Relaxed structures: Pnma Cr3C2(001) on P6/mmm SrAg5(10-10)

5 cells of Cr3C2(001) on 3 of SrAg5(10-10), with [100] along [1-210]; the film is strained by +4.9% and −2.2% in the plane and −1.3% along its normal. The learned potential PET-MAD placed the film on the substrate, for up to three pairs of terminations. DFT then relaxed up to 6 Å on each side of the interface, with the rest of the substrate held and the rest of the film rigid, and the same atoms of each slab alone.

The interface (45 Ag, 40 C, 60 Cr and 9 Sr atoms), relaxed in r2SCAN+rVV10:
154
Lattice="0 5.6969 0 -13.6442 0 0 0 0 38.4" pbc="T T F"
Ag -9.101 0.001 6.832
Ag -4.553 0.001 6.832
Ag -0.005 0.001 6.832
Ag -11.374 1.386 7.567
Ag -6.825 1.386 7.567
Ag -2.277 1.386 7.567
Ag -11.374 4.315 7.568
Ag -6.826 4.315 7.568
Ag -2.278 4.315 7.568
Ag -9.1 2.851 8.183
Ag -4.552 2.851 8.183
Ag -0.004 2.851 8.183
Sr -9.099 0.001 9.95
Sr -4.551 0.001 9.95
Sr -0.003 0.001 9.95
Ag -11.371 2.85 9.947
Ag -6.823 2.85 9.947
Ag -2.275 2.85 9.947
Ag -9.096 2.848 11.569
Ag -4.548 2.848 11.569
Ag 0 2.848 11.569
Ag -11.37 1.424 12.391
Ag -6.822 1.424 12.391
Ag -2.274 1.424 12.391
Ag -11.37 4.273 12.391
Ag -6.822 4.273 12.391
Ag -2.274 4.273 12.391
Ag -9.096 0 13.213
Ag -4.548 0 13.213
Ag 0 0 13.213
Ag -11.37 0 14.858
Ag -6.822 0 14.858
Ag -2.274 0 14.858
Sr -9.096 2.848 14.858
Sr -4.548 2.848 14.858
Sr 0 2.848 14.858
Ag -13.637 0.008 16.459
Ag -4.554 0.009 16.46
Ag -9.096 5.695 16.486
Ag -11.364 1.448 17.287
Ag -6.828 1.448 17.287
Ag -2.273 1.468 17.291
Ag -2.274 4.313 17.313
Ag -11.364 4.306 17.375
Ag -6.827 4.306 17.374
Ag -13.642 2.908 18.08
Ag -9.096 2.901 18.137
Ag -4.55 2.908 18.081
Sr -4.44 0.098 19.668
Sr -0.107 0.097 19.668
Sr -9.095 0.111 19.764
Ag -11.403 2.695 19.793
Ag -6.789 2.695 19.793
Ag -2.273 2.909 19.779
Cr -11.82 3.966 22.034
Cr -6.372 3.966 22.034
Cr -9.096 3.812 22.069
Cr -3.606 3.876 22.05
Cr -0.941 3.876 22.051
Cr -13.151 1.823 22.195
Cr -10.493 1.774 22.206
Cr -7.699 1.774 22.206
Cr -5.042 1.824 22.195
Cr -2.274 1.769 22.198
C -13.197 5.299 22.37
C -10.437 5.27 22.39
C -7.755 5.271 22.39
C -4.995 5.298 22.371
C -2.274 5.262 22.41
C -9.096 2.34 23.474
C -11.825 2.38 23.48
C -6.368 2.38 23.48
C -3.649 2.358 23.465
C -0.899 2.358 23.465
Cr -11.823 0.333 23.65
Cr -9.096 0.33 23.622
Cr -6.369 0.333 23.65
Cr -3.643 0.337 23.615
Cr -0.905 0.337 23.616
Cr -13.192 3.781 24.037
Cr -10.453 3.764 24.04
Cr -7.739 3.764 24.04
Cr -5 3.781 24.038
Cr -2.274 3.749 24.05
C -13.187 0.491 25.202
C -10.464 0.49 25.207
C -7.729 0.49 25.207
C -5.006 0.491 25.202
C -2.274 0.482 25.198
Cr -9.096 2.041 25.5
Cr -3.643 2.044 25.495
Cr -0.905 2.045 25.494
Cr -11.826 2.067 25.494
Cr -6.366 2.067 25.494
Cr -11.823 4.935 25.968
Cr -9.096 4.946 25.97
Cr -6.37 4.936 25.968
Cr -3.637 4.941 25.963
Cr -0.911 4.941 25.963
C -13.19 3.366 26.202
C -10.459 3.365 26.204
C -7.733 3.366 26.204
C -5.002 3.367 26.202
C -2.274 3.353 26.207
Cr -13.19 0.89 27.4
Cr -10.461 0.89 27.4
Cr -7.732 0.89 27.4
Cr -5.003 0.89 27.4
Cr -2.274 0.89 27.4
Cr -11.825 3.106 27.747
Cr -9.096 3.106 27.747
Cr -6.368 3.106 27.747
Cr -3.639 3.106 27.747
Cr -0.91 3.106 27.747
C -11.825 5.185 27.988
C -9.096 5.185 27.988
C -6.367 5.185 27.988
C -3.638 5.185 27.988
C -0.91 5.185 27.988
C -13.188 2.525 29.103
C -10.459 2.525 29.103
C -7.731 2.525 29.103
C -5.002 2.525 29.103
C -2.273 2.525 29.103
Cr -13.191 4.586 29.367
Cr -10.462 4.586 29.367
Cr -7.733 4.586 29.367
Cr -5.004 4.586 29.367
Cr -2.275 4.586 29.367
Cr -11.824 1.071 29.489
Cr -9.095 1.071 29.489
Cr -6.366 1.071 29.489
Cr -3.637 1.071 29.489
Cr -0.908 1.071 29.489
C -11.825 4.216 30.951
C -9.096 4.216 30.951
C -6.367 4.216 30.951
C -3.638 4.216 30.951
C -0.91 4.216 30.951
Cr -13.19 2.669 31.078
Cr -10.461 2.669 31.078
Cr -7.732 2.669 31.078
Cr -5.004 2.669 31.078
Cr -2.275 2.669 31.078
Cr -13.191 5.68 31.401
Cr -10.463 5.68 31.401
Cr -7.734 5.68 31.401
Cr -5.005 5.68 31.401
Cr -2.276 5.68 31.401
C -11.827 1.374 31.585
C -9.098 1.374 31.585
C -6.37 1.374 31.585
C -3.641 1.374 31.585
C -0.912 1.374 31.585

The strained slab of Pnma Cr3C2(001) alone (40 C and 60 Cr atoms), relaxed in r2SCAN+rVV10:
100
Lattice="0 5.6969 0 -13.6442 0 0 0 0 23.04" pbc="T T F"
Cr -11.824 3.982 6.749
Cr -9.095 3.982 6.749
Cr -6.366 3.982 6.749
Cr -3.637 3.982 6.749
Cr -0.908 3.982 6.749
Cr -13.188 1.853 6.899
Cr -10.459 1.854 6.899
Cr -7.731 1.854 6.899
Cr -5.002 1.854 6.899
Cr -2.273 1.854 6.899
C -13.188 5.349 7.141
C -10.459 5.348 7.142
C -7.731 5.348 7.141
C -5.002 5.349 7.141
C -2.273 5.348 7.141
C -11.824 2.419 8.151
C -9.095 2.419 8.151
C -6.366 2.419 8.151
C -3.637 2.419 8.151
C -0.908 2.419 8.151
Cr -11.824 0.392 8.369
Cr -9.095 0.392 8.369
Cr -6.366 0.392 8.369
Cr -3.637 0.392 8.369
Cr -0.908 0.392 8.369
Cr -13.188 3.828 8.72
Cr -10.459 3.828 8.72
Cr -7.731 3.828 8.72
Cr -5.002 3.828 8.72
Cr -2.273 3.828 8.72
C -13.188 0.58 9.935
C -10.46 0.58 9.935
C -7.731 0.58 9.935
C -5.002 0.58 9.935
C -2.273 0.58 9.935
Cr -11.824 2.151 10.191
Cr -9.095 2.151 10.191
Cr -6.366 2.151 10.191
Cr -3.637 2.151 10.191
Cr -0.908 2.151 10.191
Cr -11.824 5 10.674
Cr -9.095 5 10.674
Cr -6.366 5 10.674
Cr -3.637 5 10.674
Cr -0.909 5 10.674
C -13.188 3.443 10.911
C -10.459 3.443 10.91
C -7.731 3.443 10.911
C -5.002 3.443 10.911
C -2.273 3.443 10.911
Cr -13.188 0.954 12.104
Cr -10.46 0.954 12.104
Cr -7.731 0.954 12.104
Cr -5.002 0.954 12.104
Cr -2.273 0.954 12.104
Cr -11.824 3.169 12.452
Cr -9.095 3.169 12.452
Cr -6.366 3.169 12.452
Cr -3.637 3.169 12.452
Cr -0.909 3.169 12.452
C -11.824 5.249 12.693
C -9.095 5.249 12.693
C -6.366 5.249 12.693
C -3.637 5.249 12.693
C -0.908 5.249 12.693
C -13.187 2.589 13.808
C -10.458 2.589 13.808
C -7.729 2.589 13.808
C -5 2.589 13.808
C -2.272 2.589 13.808
Cr -13.189 4.65 14.072
Cr -10.461 4.65 14.072
Cr -7.732 4.65 14.072
Cr -5.003 4.65 14.072
Cr -2.274 4.65 14.072
Cr -11.822 1.135 14.193
Cr -9.093 1.135 14.193
Cr -6.365 1.135 14.193
Cr -3.636 1.135 14.193
Cr -0.907 1.135 14.193
C -11.824 4.28 15.656
C -9.095 4.28 15.656
C -6.366 4.28 15.656
C -3.637 4.28 15.656
C -0.908 4.28 15.656
Cr -13.189 2.733 15.782
Cr -10.46 2.733 15.782
Cr -7.731 2.733 15.782
Cr -5.002 2.733 15.782
Cr -2.273 2.733 15.782
Cr -13.19 0.047 16.106
Cr -10.461 0.047 16.106
Cr -7.732 0.047 16.106
Cr -5.004 0.047 16.106
Cr -2.275 0.047 16.106
C -11.826 1.438 16.289
C -9.097 1.438 16.289
C -6.368 1.438 16.289
C -3.639 1.438 16.289
C -0.911 1.438 16.289

The interface (45 Ag, 40 C, 60 Cr and 9 Sr atoms), relaxed in r2SCAN+rVV10:
154
Lattice="0 5.6969 0 -13.6442 0 0 0 0 38.4" pbc="T T F"
Ag -11.375 0.001 7.091
Ag -6.827 0.001 7.091
Ag -2.279 0.001 7.091
Sr -9.096 2.85 7.151
Sr -4.548 2.85 7.151
Sr 0 2.85 7.151
Ag -9.102 0.003 8.723
Ag -4.554 0.003 8.723
Ag -0.006 0.003 8.723
Ag -11.372 1.429 9.514
Ag -6.824 1.429 9.514
Ag -2.276 1.429 9.514
Ag -11.371 4.263 9.514
Ag -6.823 4.263 9.514
Ag -2.275 4.263 9.514
Ag -9.098 2.848 10.359
Ag -4.55 2.848 10.359
Ag -0.002 2.848 10.359
Sr -9.096 0 11.976
Sr -4.548 0 11.976
Sr 0 0 11.976
Ag -11.37 2.848 11.976
Ag -6.822 2.848 11.976
Ag -2.274 2.848 11.976
Ag -9.096 2.848 13.621
Ag -4.548 2.848 13.621
Ag 0 2.848 13.621
Ag -11.37 1.424 14.443
Ag -6.822 1.424 14.443
Ag -2.274 1.424 14.443
Ag -11.37 4.273 14.443
Ag -6.822 4.273 14.443
Ag -2.274 4.273 14.443
Ag -9.096 0 15.265
Ag -4.548 0 15.265
Ag 0 0 15.265
Ag -6.82 0.007 16.909
Sr -9.083 2.87 16.878
Sr -4.554 2.867 16.881
Sr -0.004 2.88 16.85
Ag -11.359 5.631 16.916
Ag -2.285 5.641 16.914
Ag -13.638 0.024 18.838
Ag -9.102 0.049 18.97
Ag -4.542 0.049 19
Ag -11.423 1.628 19.083
Ag -2.207 1.605 19.109
Ag -6.829 1.495 19.255
Ag -6.815 4.296 19.3
Ag -11.334 4.424 19.482
Ag -2.311 4.405 19.455
Ag -9.104 2.784 19.948
Ag -4.535 2.758 19.945
Ag -13.643 2.944 19.967
Cr -10.96 0.776 21.704
Cr -8.248 0.774 21.713
Cr -5.514 0.772 21.714
Cr -2.81 0.772 21.704
Cr -0.063 0.795 21.691
Cr -6.888 4.237 21.922
Cr -12.359 4.296 21.936
Cr -1.402 4.281 21.938
Cr -9.628 4.372 21.899
Cr -4.139 4.376 21.894
C -9.609 2.071 22.244
C -4.156 2.073 22.245
C -12.341 2.048 22.264
C -6.882 2.042 22.282
C -1.428 2.045 22.268
C -10.984 4.89 23.182
C -8.246 4.881 23.165
C -5.522 4.878 23.163
C -2.781 4.886 23.178
C -0.061 4.891 23.189
Cr -0.061 2.841 23.44
Cr -10.978 2.861 23.415
Cr -8.25 2.853 23.425
Cr -5.517 2.853 23.423
Cr -2.789 2.859 23.417
Cr -6.883 0.549 23.759
Cr -12.341 0.566 23.76
Cr -9.613 0.572 23.764
Cr -4.154 0.57 23.765
Cr -1.426 0.562 23.76
C -12.339 3.049 24.994
C -1.428 3.049 24.995
C -9.613 3.051 24.991
C -6.883 3.051 24.998
C -4.154 3.051 24.992
Cr -10.977 4.62 25.229
Cr -8.25 4.625 25.221
Cr -5.517 4.624 25.221
Cr -2.79 4.622 25.227
Cr -0.061 4.618 25.232
Cr -10.976 1.748 25.705
Cr -8.249 1.749 25.706
Cr -5.518 1.749 25.705
Cr -2.791 1.748 25.705
Cr -0.061 1.751 25.713
C -12.341 0.204 25.95
C -1.425 0.204 25.95
C -9.612 0.204 25.954
C -6.883 0.2 25.95
C -4.155 0.203 25.955
Cr -12.341 3.411 27.144
Cr -9.612 3.411 27.144
Cr -6.884 3.411 27.144
Cr -4.155 3.411 27.144
Cr -1.426 3.411 27.144
Cr -10.977 5.626 27.492
Cr -8.248 5.626 27.492
Cr -5.519 5.626 27.492
Cr -2.79 5.626 27.492
Cr -0.061 5.626 27.492
C -10.976 2.009 27.733
C -8.248 2.009 27.733
C -5.519 2.009 27.733
C -2.79 2.009 27.733
C -0.061 2.009 27.733
C -12.34 5.046 28.848
C -9.611 5.046 28.848
C -6.882 5.046 28.848
C -4.153 5.046 28.848
C -1.425 5.046 28.848
Cr -12.342 1.409 29.112
Cr -9.613 1.409 29.112
Cr -6.885 1.409 29.112
Cr -4.156 1.409 29.112
Cr -1.427 1.409 29.112
Cr -10.975 3.591 29.233
Cr -8.246 3.591 29.233
Cr -5.518 3.591 29.233
Cr -2.789 3.591 29.233
Cr -0.06 3.591 29.233
C -10.977 1.039 30.696
C -8.248 1.039 30.696
C -5.519 1.039 30.696
C -2.79 1.039 30.696
C -0.061 1.039 30.696
Cr -12.342 5.189 30.822
Cr -9.613 5.189 30.822
Cr -6.884 5.189 30.822
Cr -4.155 5.189 30.822
Cr -1.426 5.189 30.822
Cr -12.343 2.504 31.146
Cr -9.614 2.504 31.146
Cr -6.885 2.504 31.146
Cr -4.157 2.504 31.146
Cr -1.428 2.504 31.146
C -10.979 3.895 31.329
C -8.25 3.895 31.329
C -5.521 3.895 31.329
C -2.792 3.895 31.329
C -0.064 3.895 31.329

The interface (45 Ag, 40 C, 60 Cr and 9 Sr atoms), relaxed in r2SCAN+rVV10:
154
Lattice="0 5.6969 0 -13.6442 0 0 0 0 38.4" pbc="T T F"
Ag -9.101 0.001 6.806
Ag -4.553 0.001 6.806
Ag -0.005 0.001 6.806
Ag -11.374 1.386 7.541
Ag -6.825 1.386 7.541
Ag -2.277 1.386 7.541
Ag -11.374 4.315 7.542
Ag -6.826 4.315 7.542
Ag -2.278 4.315 7.542
Ag -9.1 2.851 8.157
Ag -4.552 2.851 8.157
Ag -0.004 2.851 8.157
Sr -9.099 0.001 9.924
Sr -4.551 0.001 9.924
Sr -0.003 0.001 9.924
Ag -11.371 2.85 9.921
Ag -6.823 2.85 9.921
Ag -2.275 2.85 9.921
Ag -9.096 2.848 11.543
Ag -4.548 2.848 11.543
Ag 0 2.848 11.543
Ag -11.37 1.424 12.366
Ag -6.822 1.424 12.366
Ag -2.274 1.424 12.366
Ag -11.37 4.273 12.366
Ag -6.822 4.273 12.366
Ag -2.274 4.273 12.366
Ag -9.096 0 13.188
Ag -4.548 0 13.188
Ag 0 0 13.188
Ag -11.37 0 14.832
Ag -6.822 0 14.832
Ag -2.274 0 14.832
Sr -9.096 2.848 14.832
Sr -4.548 2.848 14.832
Sr 0 2.848 14.832
Ag -13.637 0.011 16.415
Ag -9.102 0.009 16.418
Ag -4.545 0.011 16.434
Ag -11.368 1.423 17.327
Ag -6.824 1.423 17.322
Ag -2.268 1.422 17.324
Ag -11.371 4.262 17.331
Ag -6.829 4.284 17.299
Ag -2.259 4.28 17.307
Ag -4.547 2.843 18.046
Ag -9.09 2.817 18.111
Ag -0.001 2.807 18.126
Sr -13.609 5.623 19.586
Sr -9.113 5.635 19.592
Sr -4.535 5.675 19.631
Ag -6.766 2.932 19.791
Ag -2.338 2.914 19.805
Ag -11.352 2.824 19.876
C -11.298 0.348 22.017
C -8.569 0.378 22.098
C -5.836 0.366 22.058
C -3.119 0.363 22.051
C -0.385 0.378 22.102
Cr -7.2 1.747 22.144
Cr -1.755 1.747 22.146
Cr -12.648 1.76 22.164
Cr -9.951 1.764 22.167
Cr -4.474 1.784 22.181
Cr -7.197 4.709 22.524
Cr -1.76 4.71 22.529
Cr -12.653 4.716 22.568
Cr -9.944 4.717 22.574
Cr -4.476 4.724 22.603
C -11.299 3.192 22.769
C -8.574 3.192 22.765
C -5.839 3.197 22.77
C -3.114 3.196 22.771
C -0.381 3.191 22.764
Cr -11.3 0.628 24.123
Cr -8.566 0.616 24.127
Cr -5.849 0.624 24.123
Cr -3.105 0.625 24.123
Cr -0.387 0.614 24.128
Cr -12.663 2.802 24.285
Cr -9.935 2.802 24.287
Cr -7.206 2.807 24.274
Cr -4.477 2.802 24.295
Cr -1.747 2.807 24.275
C -12.662 4.904 24.561
C -9.936 4.906 24.563
C -7.205 4.9 24.55
C -4.477 4.912 24.573
C -1.749 4.9 24.551
C -11.299 2.225 25.649
C -8.569 2.226 25.646
C -5.845 2.226 25.648
C -3.109 2.226 25.649
C -0.385 2.226 25.646
Cr -11.3 4.322 25.921
Cr -8.567 4.321 25.921
Cr -5.847 4.323 25.922
Cr -3.107 4.323 25.922
Cr -0.386 4.321 25.921
Cr -12.664 0.83 26.203
Cr -9.934 0.83 26.203
Cr -7.206 0.831 26.206
Cr -4.477 0.83 26.201
Cr -1.747 0.831 26.206
C -12.663 4.05 27.445
C -9.934 4.05 27.445
C -7.205 4.05 27.445
C -4.476 4.05 27.445
C -1.748 4.05 27.445
Cr -11.3 2.429 27.665
Cr -8.572 2.429 27.665
Cr -5.843 2.429 27.665
Cr -3.114 2.429 27.665
Cr -0.385 2.429 27.665
Cr -11.298 5.386 28.154
Cr -8.57 5.386 28.154
Cr -5.841 5.386 28.154
Cr -3.112 5.386 28.154
Cr -0.383 5.386 28.154
C -12.663 1.231 28.447
C -9.934 1.231 28.447
C -7.206 1.231 28.447
C -4.477 1.231 28.447
C -1.748 1.231 28.447
Cr -12.663 3.627 29.585
Cr -9.934 3.627 29.585
Cr -7.206 3.627 29.585
Cr -4.477 3.627 29.585
Cr -1.748 3.627 29.585
Cr -11.299 1.4 30.045
Cr -8.571 1.4 30.045
Cr -5.842 1.4 30.045
Cr -3.113 1.4 30.045
Cr -0.384 1.4 30.045
C -11.301 5.061 30.162
C -8.572 5.061 30.162
C -5.843 5.061 30.162
C -3.114 5.061 30.162
C -0.386 5.061 30.162
C -12.663 2.14 31.227
C -9.934 2.14 31.227
C -7.206 2.14 31.227
C -4.477 2.14 31.227
C -1.748 2.14 31.227
Cr -12.667 5.589 31.46
Cr -9.938 5.589 31.46
Cr -7.209 5.589 31.46
Cr -4.48 5.589 31.46
Cr -1.751 5.589 31.46
Cr -11.299 3.514 31.591
Cr -8.57 3.514 31.591
Cr -5.841 3.514 31.591
Cr -3.112 3.514 31.591
Cr -0.383 3.514 31.591

The strained slab of Pnma Cr3C2(001) alone (40 C and 60 Cr atoms), relaxed in r2SCAN+rVV10:
100
Lattice="0 5.6969 0 -13.6442 0 0 0 0 23.04" pbc="T T F"
C -11.297 0.381 6.776
C -8.568 0.381 6.776
C -5.84 0.381 6.776
C -3.111 0.381 6.776
C -0.382 0.381 6.776
Cr -12.662 1.745 6.926
Cr -9.933 1.745 6.926
Cr -7.204 1.745 6.926
Cr -4.475 1.745 6.926
Cr -1.746 1.745 6.926
Cr -12.662 4.767 7.253
Cr -9.933 4.767 7.253
Cr -7.204 4.767 7.253
Cr -4.475 4.767 7.253
Cr -1.746 4.767 7.253
C -11.297 3.222 7.424
C -8.568 3.222 7.424
C -5.84 3.222 7.424
C -3.111 3.222 7.424
C -0.382 3.222 7.424
Cr -11.297 0.648 8.831
Cr -8.568 0.648 8.831
Cr -5.839 0.648 8.831
Cr -3.111 0.648 8.831
Cr -0.382 0.648 8.831
Cr -12.661 2.843 8.972
Cr -9.933 2.843 8.972
Cr -7.204 2.843 8.972
Cr -4.475 2.843 8.972
Cr -1.746 2.843 8.972
C -12.662 4.916 9.247
C -9.933 4.916 9.247
C -7.204 4.916 9.247
C -4.475 4.916 9.247
C -1.746 4.916 9.247
C -11.297 2.262 10.341
C -8.568 2.261 10.341
C -5.839 2.262 10.341
C -3.111 2.262 10.341
C -0.382 2.262 10.341
Cr -11.297 4.348 10.609
Cr -8.568 4.348 10.609
Cr -5.839 4.348 10.609
Cr -3.111 4.348 10.609
Cr -0.382 4.348 10.609
Cr -12.662 0.87 10.912
Cr -9.933 0.87 10.912
Cr -7.204 0.87 10.912
Cr -4.475 0.87 10.912
Cr -1.746 0.87 10.912
C -12.661 4.094 12.141
C -9.932 4.094 12.141
C -7.203 4.094 12.141
C -4.475 4.094 12.141
C -1.746 4.094 12.141
Cr -11.298 2.473 12.36
Cr -8.57 2.473 12.36
Cr -5.841 2.473 12.36
Cr -3.112 2.473 12.36
Cr -0.383 2.473 12.36
Cr -11.296 5.43 12.85
Cr -8.568 5.43 12.85
Cr -5.839 5.43 12.85
Cr -3.11 5.43 12.85
Cr -0.381 5.43 12.85
C -12.661 1.275 13.143
C -9.932 1.275 13.143
C -7.204 1.275 13.143
C -4.475 1.275 13.143
C -1.746 1.275 13.143
Cr -12.661 3.671 14.28
Cr -9.933 3.671 14.28
Cr -7.204 3.671 14.28
Cr -4.475 3.671 14.28
Cr -1.746 3.671 14.28
Cr -11.297 1.444 14.741
Cr -8.569 1.444 14.741
Cr -5.84 1.444 14.741
Cr -3.111 1.444 14.741
Cr -0.382 1.444 14.741
C -11.299 5.106 14.857
C -8.57 5.106 14.857
C -5.841 5.106 14.857
C -3.112 5.106 14.857
C -0.384 5.106 14.857
C -12.661 2.184 15.923
C -9.933 2.184 15.923
C -7.204 2.184 15.923
C -4.475 2.184 15.923
C -1.746 2.184 15.923
Cr -12.665 5.633 16.155
Cr -9.936 5.633 16.155
Cr -7.207 5.633 16.155
Cr -4.478 5.633 16.155
Cr -1.75 5.633 16.155
Cr -11.297 3.559 16.287
Cr -8.568 3.559 16.287
Cr -5.839 3.559 16.287
Cr -3.11 3.559 16.287
Cr -0.381 3.559 16.287
